Relaxed structures: LaTa2Fe3

In LaTa2Fe3, the spins of the Fe atoms were started parallel, alternating in sign from one plane of Fe to the next, or absent. Indices refer to the conventional cell of the ordered crystal (P4/mmm). The atoms, the lattice and the sizes of the moments relaxed in each state.

LaTa2Fe3 (P4/mmm), spins ferromagnetic, relaxed in PBEsol (VASP):
{"group": "P4/mmm", "cell": {"a": 3.035, "c": 10.163}, "sites": [["Fe", "1d", 0.5, 0.5, 0.5], ["Fe", "2h", 0.5, 0.5, 0.2212], ["La", "1a", 0, 0, 0], ["Ta", "2g", 0, 0, 0.3465]]}

LaTa2Fe3 (started in P4/mmm), spins alternating (100) planes, relaxed in PBEsol (VASP):
{"group": "Pmmm", "cell": {"a": 3.033, "b": 3.036, "c": 10.161}, "sites": [["Fe", "1h", 0.5, 0.5, 0.5], ["Fe", "2t", 0.5, 0.5, 0.2212], ["La", "1a", 0, 0, 0], ["Ta", "2q", 0, 0, 0.3465]]}

LaTa2Fe3 (P4/mmm), spins alternating (110) planes, relaxed in PBEsol (VASP):
{"group": "P4/mmm", "cell": {"a": 3.034, "c": 10.165}, "sites": [["Fe", "1d", 0.5, 0.5, 0.5], ["Fe", "2h", 0.5, 0.5, 0.2211], ["La", "1a", 0, 0, 0], ["Ta", "2g", 0, 0, 0.3464]]}

LaTa2Fe3 (P4/mmm), no spin, relaxed in PBEsol (VASP):
{"group": "P4/mmm", "cell": {"a": 3.035, "c": 10.163}, "sites": [["Fe", "1d", 0.5, 0.5, 0.5], ["Fe", "2h", 0.5, 0.5, 0.2212], ["La", "1a", 0, 0, 0], ["Ta", "2g", 0, 0, 0.3465]]}
